Relaxed structures from a DFT study of an adatom of C on free-standing monolayer 2H-WSe2

They can include metastable forms and reference structures, such as a clean host or a free molecule. Learned potentials proposed many of the starting structures, and made any amorphous part.

A slab (CSe72W36, charge -1, net moment 1 μB), relaxed in HSE06:
109
Lattice="19.7233 0 0 -9.8616 17.0809 0 0 0 19" pbc="T T F"
Se -0.002 2.044 7.507
Se -8.146 16.073 7.677
Se 8.147 16.076 7.679
Se 3.269 1.907 7.834
Se 16.453 1.908 7.834
Se 4.934 4.753 7.844
Se 14.79 4.753 7.845
Se -6.581 13.281 7.842
Se 6.582 13.282 7.843
Se 9.862 13.265 7.831
Se -4.936 16.139 7.835
Se 4.936 16.139 7.835
Se 6.568 1.895 7.85
Se 9.862 1.895 7.86
Se 13.155 1.895 7.851
Se -1.651 4.721 7.868
Se 1.651 4.719 7.869
Se 8.217 4.743 7.861
Se 11.506 4.743 7.861
Se -3.284 7.595 7.858
Se 0 7.589 7.854
Se 3.285 7.596 7.857
Se 6.571 7.593 7.864
Se 9.862 7.589 7.861
Se 13.153 7.593 7.865
Se -4.931 10.44 7.864
Se -1.644 10.439 7.868
Se 1.644 10.439 7.868
Se 4.932 10.441 7.864
Se 8.213 10.432 7.854
Se 11.511 10.432 7.854
Se -3.291 13.288 7.86
Se 0 13.287 7.864
Se 3.291 13.288 7.861
Se -1.645 16.132 7.861
Se 1.646 16.132 7.861
W 0.003 0.13 9.015
W 6.56 0 9.511
W 9.862 0 9.522
W 13.164 0 9.512
W -1.498 2.738 9.462
W 1.495 2.733 9.461
W 8.213 2.84 9.517
W 11.511 2.841 9.518
W 4.934 2.868 9.5
W 14.79 2.868 9.501
W 0 5.688 9.503
W 3.311 5.698 9.515
W 6.57 5.691 9.519
W 9.862 5.692 9.521
W 13.154 5.69 9.52
W 16.414 5.697 9.515
W -4.925 8.543 9.525
W -1.639 8.535 9.524
W 1.64 8.535 9.524
W 4.925 8.543 9.525
W 8.218 8.54 9.521
W 11.505 8.54 9.521
W -6.58 11.394 9.518
W -3.292 11.392 9.524
W 0 11.391 9.526
W 3.292 11.392 9.524
W 6.581 11.395 9.518
W 9.862 11.378 9.507
W -4.947 14.247 9.504
W -1.647 14.236 9.522
W 1.647 14.236 9.522
W 4.947 14.248 9.505
W 8.245 14.256 9.476
W 11.479 14.255 9.476
W -6.632 17.058 9.46
W 6.632 17.059 9.461
C 0 0.081 11.089
Se 3.241 1.893 11.119
Se 16.482 1.893 11.12
Se -1.632 4.678 11.128
Se 1.633 4.676 11.126
Se 9.862 13.287 11.146
Se 6.553 1.897 11.17
Se 9.862 1.898 11.179
Se 13.171 1.897 11.171
Se 4.927 4.738 11.181
Se 8.215 4.739 11.178
Se 11.508 4.739 11.179
Se 14.797 4.738 11.182
Se -3.281 7.585 11.188
Se 0.001 7.569 11.182
Se 3.282 7.586 11.188
Se 6.573 7.59 11.181
Se 9.862 7.59 11.182
Se 13.151 7.59 11.181
Se -4.937 10.446 11.183
Se -1.645 10.438 11.183
Se 1.646 10.438 11.183
Se 4.937 10.447 11.183
Se 8.221 10.442 11.178
Se 11.503 10.442 11.178
Se -6.604 13.316 11.16
Se -3.306 13.299 11.176
Se 0 13.291 11.184
Se 3.306 13.299 11.176
Se 6.605 13.316 11.16
Se -1.655 16.136 11.178
Se 1.656 16.136 11.178
Se -4.984 16.152 11.152
Se 4.984 16.152 11.153
Se -8.228 16.132 11.305
Se 8.228 16.132 11.306
Se -0.001 1.955 11.493

A slab (CSe72W36, charge -1, net moment 1 μB), relaxed in HSE06:
109
Lattice="19.7233 0 0 -9.8616 17.0809 0 0 0 19" pbc="T T F"
Se 6.566 7.575 7.649
Se 9.86 7.575 7.644
Se 13.156 7.576 7.646
Se -4.917 10.43 7.639
Se 4.919 10.431 7.644
Se 8.206 10.425 7.619
Se 11.516 10.425 7.617
Se -6.537 13.263 7.609
Se 6.539 13.265 7.613
Se 9.86 13.286 7.618
Se -8.157 16.119 7.611
Se 8.162 16.122 7.614
Se 3.252 1.916 7.734
Se 6.56 1.896 7.696
Se 9.861 1.895 7.688
Se 13.162 1.895 7.694
Se 16.468 1.916 7.731
Se -1.636 4.731 7.705
Se 1.636 4.727 7.71
Se 4.92 4.727 7.689
Se 8.212 4.73 7.671
Se 11.509 4.731 7.67
Se 14.801 4.728 7.685
Se -3.281 7.586 7.657
Se 0.001 7.58 7.677
Se 3.281 7.584 7.662
Se -1.637 10.439 7.652
Se 1.64 10.439 7.653
Se -3.275 13.293 7.653
Se 0.002 13.294 7.665
Se 3.278 13.293 7.656
Se -1.647 16.141 7.683
Se 1.65 16.141 7.683
Se -4.94 16.153 7.695
Se 4.943 16.154 7.697
Se -0.001 1.862 7.849
W 8.213 2.845 9.346
W 11.509 2.845 9.345
W -3.29 5.711 9.338
W 3.289 5.709 9.343
W 6.574 5.693 9.33
W 9.861 5.689 9.321
W 13.148 5.694 9.327
W -4.931 8.54 9.307
W 4.931 8.54 9.311
W 8.214 8.537 9.295
W 11.509 8.538 9.294
W -1.646 8.55 9.321
W 1.647 8.55 9.324
W -6.569 11.381 9.287
W -3.282 11.389 9.308
W 0.001 11.389 9.318
W 3.283 11.39 9.311
W 6.571 11.383 9.291
W 9.862 11.367 9.262
W -8.153 14.218 9.256
W -4.931 14.214 9.311
W -1.642 14.234 9.329
W 1.644 14.235 9.331
W 4.933 14.215 9.315
W 8.154 14.221 9.259
W 9.866 16.883 9.288
W 0.001 17.077 9.347
W 3.262 0.001 9.37
W 6.576 0 9.353
W 13.149 0.001 9.354
W 16.465 0.005 9.372
W 4.927 2.844 9.368
W 14.794 2.845 9.365
W -1.656 2.898 9.429
W 1.649 2.893 9.434
W -0.001 5.703 9.363
Se 8.228 10.443 10.943
Se 11.497 10.442 10.941
Se 9.862 13.278 10.894
Se 6.579 1.895 11.019
Se 9.862 1.898 11.005
Se 13.144 1.897 11.018
Se 16.426 1.898 11.05
Se -1.673 4.825 11.043
Se 1.669 4.822 11.046
Se 4.938 4.761 11.008
Se 8.221 4.754 10.993
Se 11.503 4.754 10.991
Se 14.784 4.763 11.004
Se -3.297 7.618 10.985
Se -0.001 7.623 10.993
Se 3.296 7.617 10.988
Se 6.581 7.604 10.973
Se 9.862 7.602 10.961
Se 13.143 7.604 10.97
Se -4.937 10.443 10.961
Se -1.647 10.448 10.978
Se 1.647 10.448 10.98
Se 4.938 10.443 10.965
Se -6.577 13.271 10.965
Se -3.291 13.277 10.979
Se 0 13.28 10.987
Se 3.293 13.278 10.981
Se 6.58 13.275 10.969
Se -8.243 16.101 11.033
Se -4.937 16.104 10.998
Se -1.643 16.121 11.005
Se 1.644 16.122 11.006
Se 4.941 16.107 10.999
Se 8.255 16.118 11.044
Se 3.294 1.892 11.051
C -0.001 0.446 11.363
Se -0.009 2.322 11.391

A slab (CSe72W36, charge -2), relaxed in r2SCAN+rVV10:
109
Lattice="19.7951 0 0 -9.8975 17.143 0 0 0 19" pbc="T T F"
Se 0.052 1.903 7.458
Se -1.64 4.815 7.469
Se 16.434 1.871 7.626
Se 3.247 1.949 7.834
Se 6.591 1.903 7.803
Se 9.899 1.907 7.806
Se 13.205 1.918 7.778
Se 1.625 4.751 7.817
Se 4.949 4.763 7.793
Se 8.248 4.76 7.807
Se 11.551 4.761 7.792
Se 14.878 4.792 7.796
Se -3.3 7.556 7.834
Se 0.013 7.553 7.838
Se 3.299 7.624 7.792
Se 6.594 7.619 7.81
Se 9.896 7.619 7.803
Se 13.191 7.631 7.788
Se -4.943 10.473 7.801
Se -1.65 10.454 7.803
Se 1.643 10.475 7.802
Se 4.945 10.481 7.807
Se 8.245 10.476 7.803
Se 11.552 10.478 7.81
Se -6.599 13.341 7.798
Se -3.304 13.332 7.816
Se -0.003 13.33 7.81
Se 3.301 13.337 7.806
Se 6.597 13.339 7.789
Se 9.904 13.32 7.786
Se -8.314 16.224 7.84
Se -4.972 16.203 7.802
Se -1.657 16.193 7.809
Se 1.654 16.195 7.802
Se 4.965 16.193 7.777
Se 8.295 16.206 7.801
W -1.578 2.898 9.02
W 13.219 0.014 9.446
W 16.519 0.046 9.408
W -0.05 0.283 9.432
W 1.424 2.777 9.431
W 14.896 2.858 9.409
W -3.106 5.551 9.435
W -0.185 5.556 9.432
W 8.265 14.248 9.449
W 3.28 0.02 9.459
W 6.583 0.001 9.47
W 9.901 0.003 9.467
W 4.961 2.883 9.468
W 8.246 2.852 9.47
W 11.565 2.858 9.459
W 3.343 5.745 9.461
W 6.592 5.705 9.469
W 9.904 5.711 9.465
W 13.179 5.745 9.451
W -1.643 8.55 9.461
W 1.679 8.577 9.468
W 4.936 8.574 9.469
W 8.249 8.573 9.468
W 11.55 8.567 9.467
W 14.817 8.572 9.467
W -6.585 11.439 9.472
W -3.295 11.414 9.472
W -0.006 11.419 9.471
W 3.291 11.433 9.47
W 6.596 11.44 9.464
W 9.894 11.432 9.466
W -4.963 14.298 9.471
W -1.65 14.288 9.471
W 1.652 14.291 9.467
W 4.959 14.303 9.458
W 11.531 14.251 9.465
Se 3.224 1.947 11.084
Se 6.589 1.903 11.138
Se 9.911 1.908 11.127
Se 13.253 1.923 11.102
C -1.508 2.947 11.097
Se 1.607 4.739 11.07
Se 4.942 4.764 11.141
Se 8.251 4.761 11.129
Se 11.564 4.76 11.125
Se 14.883 4.77 11.072
Se -3.287 7.535 11.085
Se 0 7.533 11.082
Se 3.297 7.618 11.142
Se 6.595 7.619 11.128
Se 9.898 7.617 11.13
Se 13.194 7.617 11.136
Se -1.649 10.445 11.134
Se -4.942 10.468 11.141
Se 1.643 10.474 11.14
Se 4.949 10.483 11.129
Se 8.244 10.479 11.129
Se 11.548 10.477 11.127
Se -6.603 13.345 11.144
Se -3.304 13.333 11.127
Se 0.001 13.332 11.131
Se 3.308 13.348 11.126
Se 9.893 13.33 11.136
Se 6.604 13.351 11.126
Se -8.327 16.247 11.076
Se -4.981 16.209 11.133
Se -1.653 16.195 11.13
Se 1.672 16.205 11.12
Se 4.994 16.233 11.102
Se 8.279 16.222 11.064
Se 16.555 1.941 11.174
Se 0.041 1.9 11.542
Se -1.647 4.812 11.535

A slab (CSe72W36, charge -2, net moment 2 μB), relaxed in r2SCAN+rVV10:
109
Lattice="19.7951 0 0 -9.8975 17.143 0 0 0 19" pbc="T T F"
Se -1.651 4.854 7.424
Se 0.069 1.849 7.645
Se 16.429 1.851 7.647
Se 3.289 1.92 7.809
Se 6.596 1.902 7.832
Se 9.901 1.902 7.832
Se 13.208 1.92 7.81
Se 1.613 4.799 7.837
Se 4.954 4.751 7.804
Se 8.248 4.754 7.83
Se 11.543 4.751 7.805
Se 14.883 4.799 7.837
Se -3.319 7.579 7.85
Se 3.308 7.626 7.82
Se 6.601 7.611 7.833
Se 9.895 7.611 7.833
Se 13.188 7.626 7.82
Se -4.942 10.48 7.818
Se -1.649 10.457 7.825
Se 1.644 10.48 7.818
Se 4.946 10.477 7.835
Se 8.248 10.473 7.829
Se 11.55 10.477 7.835
Se -6.598 13.333 7.836
Se -3.298 13.33 7.839
Se 0 13.33 7.839
Se 3.3 13.334 7.836
Se 6.593 13.328 7.822
Se 9.903 13.328 7.822
Se -8.253 16.188 7.81
Se -4.953 16.195 7.83
Se -1.649 16.189 7.832
Se 1.655 16.195 7.83
Se 4.955 16.188 7.81
Se 8.248 16.171 7.796
Se 0.02 7.578 7.851
W -1.646 2.977 9.002
W 16.522 0.02 9.448
W 19.77 0.02 9.447
W 1.58 2.835 9.436
W 14.916 2.836 9.437
W -3.052 5.584 9.441
W -0.25 5.58 9.441
W 3.281 0.015 9.477
W 6.597 -0.002 9.495
W 9.9 -0.002 9.495
W 13.216 0.015 9.477
W 4.938 2.865 9.485
W 8.248 2.853 9.495
W 11.558 2.865 9.486
W 3.347 5.729 9.475
W 6.591 5.695 9.491
W 9.905 5.695 9.491
W 13.15 5.729 9.475
W -1.65 8.555 9.479
W 1.688 8.595 9.491
W 4.95 8.567 9.492
W 8.248 8.57 9.493
W 11.547 8.567 9.492
W 14.809 8.594 9.491
W -6.584 11.426 9.497
W -3.298 11.415 9.497
W 0 11.415 9.497
W 3.285 11.426 9.497
W 6.602 11.43 9.493
W 9.894 11.43 9.493
W -8.255 14.297 9.489
W -4.953 14.292 9.496
W -1.649 14.29 9.498
W 1.655 14.292 9.496
W 4.956 14.297 9.489
W 8.248 14.277 9.478
Se 3.243 1.931 11.127
Se 13.253 1.931 11.127
C -1.651 2.939 11.079
Se 1.588 4.783 11.069
Se 14.908 4.784 11.069
Se -3.301 7.55 11.107
Se 0.003 7.548 11.106
Se -8.276 16.222 11.137
Se 4.978 16.222 11.137
Se 8.248 16.191 11.122
Se 6.586 1.905 11.153
Se 9.911 1.905 11.154
Se 4.939 4.752 11.164
Se 8.248 4.756 11.156
Se 11.557 4.752 11.164
Se 3.303 7.611 11.153
Se 6.6 7.609 11.153
Se 9.897 7.609 11.153
Se 13.194 7.611 11.154
Se -1.649 10.441 11.157
Se -4.94 10.473 11.174
Se 1.642 10.473 11.174
Se 4.949 10.475 11.154
Se 8.248 10.474 11.157
Se 11.548 10.475 11.154
Se -6.604 13.34 11.155
Se -3.3 13.329 11.156
Se 0.001 13.329 11.156
Se 3.306 13.34 11.155
Se 6.601 13.338 11.152
Se 9.896 13.338 11.152
Se -4.968 16.205 11.151
Se -1.649 16.193 11.161
Se 1.67 16.205 11.151
Se -0.006 1.896 11.284
Se 16.502 1.896 11.286
Se -1.65 4.789 11.576

A slab (CSe72W36, charge -2), relaxed in r2SCAN+rVV10:
109
Lattice="19.7951 0 0 -9.8975 17.143 0 0 0 19" pbc="T T F"
Se 0.323 1.888 7.633
Se 16.174 1.888 7.634
Se 6.583 13.355 7.849
Se 9.913 13.355 7.849
Se -8.135 16.147 7.804
Se 4.837 16.147 7.805
Se 8.248 16.271 7.85
Se 3.39 1.922 7.901
Se 6.617 1.925 7.947
Se 9.88 1.925 7.947
Se 13.107 1.922 7.901
Se 1.649 4.802 7.945
Se 4.957 4.779 7.943
Se 8.248 4.775 7.945
Se 11.539 4.779 7.943
Se 14.848 4.802 7.946
Se -3.286 7.607 7.924
Se -0.013 7.607 7.924
Se 3.296 7.633 7.926
Se 6.598 7.626 7.921
Se 9.899 7.626 7.921
Se 13.201 7.633 7.926
Se -4.932 10.476 7.903
Se -1.649 10.477 7.912
Se 1.634 10.476 7.903
Se 4.938 10.483 7.893
Se 8.248 10.487 7.887
Se 11.559 10.483 7.893
Se -6.56 13.325 7.884
Se -3.283 13.339 7.904
Se -0.016 13.339 7.904
Se 3.262 13.325 7.884
Se -4.905 16.2 7.911
Se -1.649 16.205 7.923
Se 1.606 16.2 7.911
Se -1.649 4.551 8.129
W 18.146 2.091 9.071
W 0.177 0.024 9.436
W 16.32 0.024 9.436
W 6.593 11.461 9.533
W 9.903 11.461 9.533
W -8.218 14.294 9.524
W 4.919 14.294 9.524
W 8.248 14.318 9.486
W 6.615 0.009 9.597
W 9.881 0.009 9.597
W 1.742 2.865 9.554
W 4.969 2.867 9.612
W 8.248 2.875 9.618
W 11.528 2.867 9.612
W 14.755 2.865 9.555
W 3.311 5.738 9.602
W 6.603 5.735 9.603
W 9.893 5.735 9.603
W 13.185 5.738 9.602
W -3.322 5.761 9.643
W 0.023 5.761 9.643
W -4.935 8.597 9.583
W -1.649 8.584 9.591
W 1.637 8.597 9.583
W 4.951 8.594 9.576
W 8.248 8.594 9.571
W 11.545 8.594 9.576
W -6.585 11.437 9.558
W -3.297 11.441 9.572
W -0.002 11.441 9.572
W 3.287 11.437 9.558
W -4.93 14.287 9.565
W -1.649 14.295 9.58
W 1.631 14.287 9.565
W -6.574 17.14 9.551
W 3.276 17.14 9.551
C -1.649 2.869 10.859
Se 8.248 16.261 11.072
Se 0.038 1.902 11.227
Se 16.459 1.902 11.228
Se 3.3 7.656 11.248
Se 6.602 7.657 11.247
Se 9.895 7.658 11.247
Se 13.196 7.656 11.248
Se -4.949 10.5 11.239
Se -1.649 10.497 11.241
Se 1.65 10.5 11.239
Se 4.958 10.515 11.218
Se 8.248 10.526 11.203
Se 11.538 10.515 11.218
Se -6.598 13.345 11.214
Se -3.298 13.34 11.241
Se -0.001 13.34 11.241
Se 3.3 13.345 11.214
Se 6.614 13.386 11.171
Se 9.883 13.386 11.171
Se -8.236 16.186 11.208
Se -4.947 16.189 11.235
Se 1.649 16.189 11.235
Se 4.937 16.186 11.208
Se 3.32 1.888 11.261
Se 6.606 1.908 11.277
Se 9.891 1.908 11.277
Se 13.176 1.888 11.262
Se 1.672 4.764 11.252
Se 4.956 4.785 11.271
Se 8.248 4.789 11.275
Se 11.541 4.785 11.271
Se 14.825 4.764 11.252
Se -3.3 7.666 11.281
Se 0.002 7.666 11.28
Se -1.649 16.187 11.263
Se -1.649 4.904 11.367

A slab (CSe72W36, charge -2), relaxed in r2SCAN+rVV10:
109
Lattice="19.7951 0 0 -9.8975 17.143 0 0 0 19" pbc="T T F"
Se -0.019 1.949 7.46
Se 8.201 16.174 7.465
Se -8.185 16.151 7.625
Se 3.266 1.934 7.798
Se 6.596 1.899 7.788
Se 9.899 1.897 7.805
Se 13.196 1.901 7.791
Se 16.521 1.887 7.816
Se -1.66 4.693 7.834
Se 1.656 4.687 7.838
Se 4.959 4.771 7.785
Se 8.252 4.758 7.802
Se 11.553 4.757 7.809
Se 14.848 4.761 7.791
Se -3.291 7.612 7.801
Se 0.003 7.591 7.801
Se 3.296 7.613 7.797
Se 6.597 7.62 7.808
Se 9.901 7.616 7.802
Se 13.202 7.619 7.806
Se -4.948 10.475 7.805
Se -1.645 10.467 7.808
Se 1.657 10.471 7.815
Se 4.952 10.481 7.799
Se 8.244 10.463 7.787
Se 11.549 10.479 7.791
Se -6.612 13.332 7.777
Se -3.302 13.333 7.8
Se 0.008 13.331 7.808
Se 3.323 13.343 7.801
Se 9.856 13.344 7.798
Se 6.66 13.363 7.837
Se -4.956 16.2 7.776
Se -1.65 16.188 7.805
Se 1.658 16.184 7.8
Se 5.003 16.232 7.837
W 19.728 0.039 9.02
W -1.465 2.699 9.431
W 1.438 2.674 9.432
W 4.973 2.888 9.448
W -8.271 14.327 9.409
W -4.968 14.296 9.445
W 8.298 14.544 9.435
W -6.647 17.138 9.407
W 6.83 17.059 9.431
W 13.183 0.021 9.467
W 8.242 2.848 9.463
W 11.555 2.843 9.467
W 14.802 2.88 9.46
W -0.005 5.687 9.458
W 3.338 5.715 9.464
W 6.599 5.707 9.465
W 9.899 5.712 9.466
W 13.211 5.712 9.467
W 16.47 5.711 9.467
W -4.94 8.571 9.469
W -1.64 8.556 9.469
W 1.649 8.551 9.47
W 4.937 8.577 9.47
W 8.253 8.573 9.465
W 11.55 8.578 9.464
W -6.606 11.441 9.458
W -3.3 11.428 9.465
W 0.002 11.426 9.47
W 3.314 11.438 9.47
W 6.616 11.397 9.466
W 9.882 11.393 9.45
W -1.651 14.284 9.465
W 1.665 14.283 9.469
W 4.968 14.301 9.459
W -3.316 17.141 9.457
W 0.004 17.132 9.469
C 19.649 0.079 11.096
Se 3.26 1.912 11.065
Se 6.583 1.899 11.124
Se 9.895 1.899 11.128
Se 13.203 1.902 11.14
Se 16.54 1.877 11.069
Se -1.646 4.674 11.083
Se 1.642 4.665 11.077
Se 4.956 4.757 11.135
Se 8.25 4.756 11.128
Se 11.551 4.757 11.126
Se 14.85 4.755 11.14
Se -3.29 7.61 11.137
Se 0.002 7.581 11.132
Se 3.294 7.607 11.142
Se 6.6 7.617 11.126
Se 9.902 7.618 11.129
Se 13.198 7.621 11.128
Se -4.955 10.485 11.125
Se -1.649 10.469 11.129
Se 1.656 10.47 11.126
Se 4.955 10.484 11.141
Se 8.254 10.471 11.136
Se 11.543 10.49 11.125
Se -3.319 13.343 11.119
Se 0.004 13.333 11.129
Se 3.33 13.348 11.132
Se -6.64 13.371 11.101
Se 6.672 13.385 11.082
Se 9.873 13.36 11.069
Se -5.005 16.206 11.101
Se -1.663 16.189 11.124
Se 1.659 16.184 11.138
Se 5.026 16.231 11.082
Se -8.307 16.223 11.173
Se -0.011 1.942 11.54
Se 8.207 16.171 11.539

A slab (CSe72W36), relaxed in r2SCAN+rVV10:
109
Lattice="19.7951 0 0 -9.8975 17.143 0 0 0 19" pbc="T T F"
Se 0.004 1.92 7.313
Se 16.493 1.92 7.313
Se -1.649 4.779 7.339
Se 8.248 16.148 7.277
Se 3.303 1.899 7.357
Se 6.6 1.901 7.37
Se 9.897 1.902 7.37
Se 13.194 1.899 7.357
Se 1.653 4.766 7.353
Se 4.951 4.762 7.366
Se 8.248 4.762 7.372
Se 11.546 4.762 7.367
Se 14.844 4.766 7.354
Se -3.3 7.628 7.364
Se 0.002 7.628 7.364
Se 3.301 7.622 7.372
Se 6.601 7.624 7.38
Se 9.896 7.624 7.38
Se 13.196 7.622 7.373
Se -4.949 10.482 7.382
Se -1.649 10.482 7.375
Se 1.651 10.482 7.381
Se 4.944 10.481 7.387
Se 8.248 10.492 7.399
Se 11.552 10.481 7.388
Se -6.6 13.331 7.387
Se -3.299 13.336 7.379
Se 0.001 13.336 7.379
Se 3.301 13.331 7.387
Se -8.239 16.166 7.357
Se -4.949 16.187 7.374
Se -1.649 16.191 7.376
Se 1.65 16.187 7.374
Se 4.941 16.166 7.357
Se 6.634 13.362 7.477
Se 9.863 13.363 7.478
W 3.287 0 9.026
W 6.596 0 9.039
W 9.901 0 9.039
W 13.21 0 9.027
W 16.538 0.004 8.963
W 19.754 0.004 8.963
W -1.649 2.862 8.986
W 1.643 2.853 9.008
W 4.945 2.856 9.028
W 8.248 2.856 9.036
W 11.551 2.856 9.029
W 14.854 2.853 9.008
W -3.297 5.714 9.017
W -0.002 5.714 9.017
W 3.296 5.71 9.029
W 6.597 5.712 9.037
W 9.899 5.712 9.037
W 13.2 5.71 9.03
W -4.947 8.57 9.038
W -1.649 8.572 9.033
W 1.648 8.57 9.037
W 4.945 8.569 9.045
W 11.551 8.569 9.046
W -3.296 11.431 9.044
W -0.002 11.431 9.044
W -4.947 14.287 9.046
W -1.649 14.289 9.043
W 1.649 14.287 9.046
W 8.248 8.573 9.05
W -6.593 11.429 9.055
W 3.294 11.429 9.055
W 6.58 11.407 9.067
W 9.916 11.408 9.068
W -8.225 14.294 9.07
W 4.927 14.294 9.069
W 8.248 14.407 9.192
C 8.249 16.41 10.074
Se -0.026 1.878 10.656
Se 3.284 1.907 10.685
Se 6.593 1.907 10.699
Se 9.903 1.907 10.699
Se 13.213 1.907 10.686
Se 16.523 1.878 10.656
Se -1.649 4.747 10.673
Se 1.639 4.748 10.683
Se 14.858 4.748 10.684
Se 4.943 4.756 10.697
Se 8.248 4.758 10.701
Se 11.554 4.756 10.697
Se -3.295 7.609 10.695
Se -0.003 7.609 10.694
Se 3.292 7.607 10.702
Se 6.596 7.611 10.708
Se 9.9 7.611 10.708
Se 13.204 7.607 10.702
Se -4.939 10.47 10.711
Se -1.649 10.471 10.706
Se 1.64 10.47 10.71
Se 4.927 10.457 10.726
Se 8.248 10.467 10.73
Se 11.57 10.457 10.727
Se -6.576 13.337 10.728
Se -3.295 13.337 10.71
Se -0.003 13.336 10.709
Se 3.278 13.337 10.727
Se 6.526 13.29 10.737
Se 9.97 13.291 10.738
Se -8.306 16.227 10.687
Se -4.963 16.2 10.702
Se -1.649 16.196 10.706
Se 1.665 16.2 10.703
Se 5.007 16.226 10.688
Se 8.25 15.595 11.723

A slab (CSe72W36), relaxed in HSE06:
109
Lattice="19.7233 0 0 -9.8616 17.0809 0 0 0 19" pbc="T T F"
Se 0.003 1.913 7.317
Se 16.433 1.913 7.317
Se -1.643 4.763 7.34
Se 8.218 16.087 7.289
Se 3.291 1.893 7.359
Se 6.576 1.895 7.372
Se 9.861 1.895 7.372
Se 13.146 1.893 7.36
Se 1.647 4.749 7.354
Se 4.933 4.746 7.367
Se 8.219 4.745 7.373
Se 11.504 4.746 7.368
Se 14.79 4.749 7.355
Se -3.288 7.601 7.365
Se 0.002 7.601 7.364
Se 3.289 7.595 7.372
Se 6.578 7.597 7.38
Se 9.86 7.597 7.381
Se 13.148 7.595 7.373
Se -4.932 10.445 7.383
Se -1.643 10.445 7.375
Se 1.645 10.445 7.382
Se 4.928 10.444 7.388
Se 11.509 10.444 7.389
Se 8.219 10.454 7.399
Se -6.575 13.284 7.389
Se -3.287 13.288 7.381
Se 0.001 13.289 7.38
Se 3.289 13.285 7.388
Se -8.211 16.108 7.363
Se -4.932 16.129 7.377
Se -1.643 16.133 7.378
Se 1.645 16.13 7.377
Se 4.925 16.108 7.363
Se 6.609 13.315 7.477
Se 9.828 13.316 7.478
W 3.275 0.002 9.027
W 6.572 0.001 9.038
W 9.865 0.001 9.038
W 13.162 0.002 9.027
W 16.48 0.004 8.967
W 19.681 0.005 8.966
W 1.638 2.843 9.006
W 4.928 2.846 9.027
W 8.218 2.847 9.034
W 11.509 2.846 9.027
W 14.799 2.843 9.007
W -1.643 2.854 8.985
W -3.285 5.694 9.015
W -0.001 5.694 9.014
W 3.285 5.691 9.026
W 6.574 5.692 9.034
W 9.863 5.692 9.035
W 13.152 5.691 9.027
W -4.929 8.54 9.035
W -1.643 8.542 9.03
W 1.643 8.54 9.034
W 4.928 8.538 9.042
W 8.219 8.543 9.047
W 11.51 8.538 9.043
W -3.284 11.39 9.041
W -0.002 11.39 9.041
W -4.929 14.236 9.044
W -1.643 14.238 9.041
W 1.643 14.236 9.044
W -6.569 11.389 9.053
W 3.283 11.389 9.052
W 6.559 11.369 9.064
W 9.878 11.369 9.065
W -8.195 14.241 9.069
W 4.909 14.241 9.068
W 8.218 14.349 9.188
C 8.219 16.351 10.082
Se -0.025 1.876 10.651
Se 3.272 1.902 10.681
Se 6.57 1.901 10.694
Se 9.867 1.901 10.694
Se 13.165 1.902 10.682
Se 16.462 1.876 10.652
Se -1.643 4.733 10.667
Se 1.634 4.733 10.677
Se 4.925 4.741 10.69
Se 8.218 4.742 10.695
Se 11.512 4.741 10.691
Se 14.804 4.733 10.678
Se -3.283 7.582 10.688
Se -0.003 7.582 10.688
Se 3.281 7.581 10.695
Se 6.572 7.584 10.701
Se 9.865 7.584 10.701
Se 13.157 7.581 10.696
Se -4.921 10.432 10.704
Se -1.643 10.434 10.7
Se 1.635 10.432 10.703
Se 4.91 10.42 10.719
Se 8.218 10.429 10.725
Se 11.527 10.42 10.72
Se 6.499 13.241 10.732
Se 9.938 13.242 10.734
Se -6.55 13.288 10.722
Se -3.283 13.288 10.704
Se -0.003 13.288 10.704
Se 3.264 13.288 10.722
Se -4.944 16.142 10.697
Se -1.643 16.138 10.7
Se 1.658 16.142 10.697
Se -8.274 16.168 10.685
Se 4.988 16.168 10.685
Se 8.22 15.519 11.711
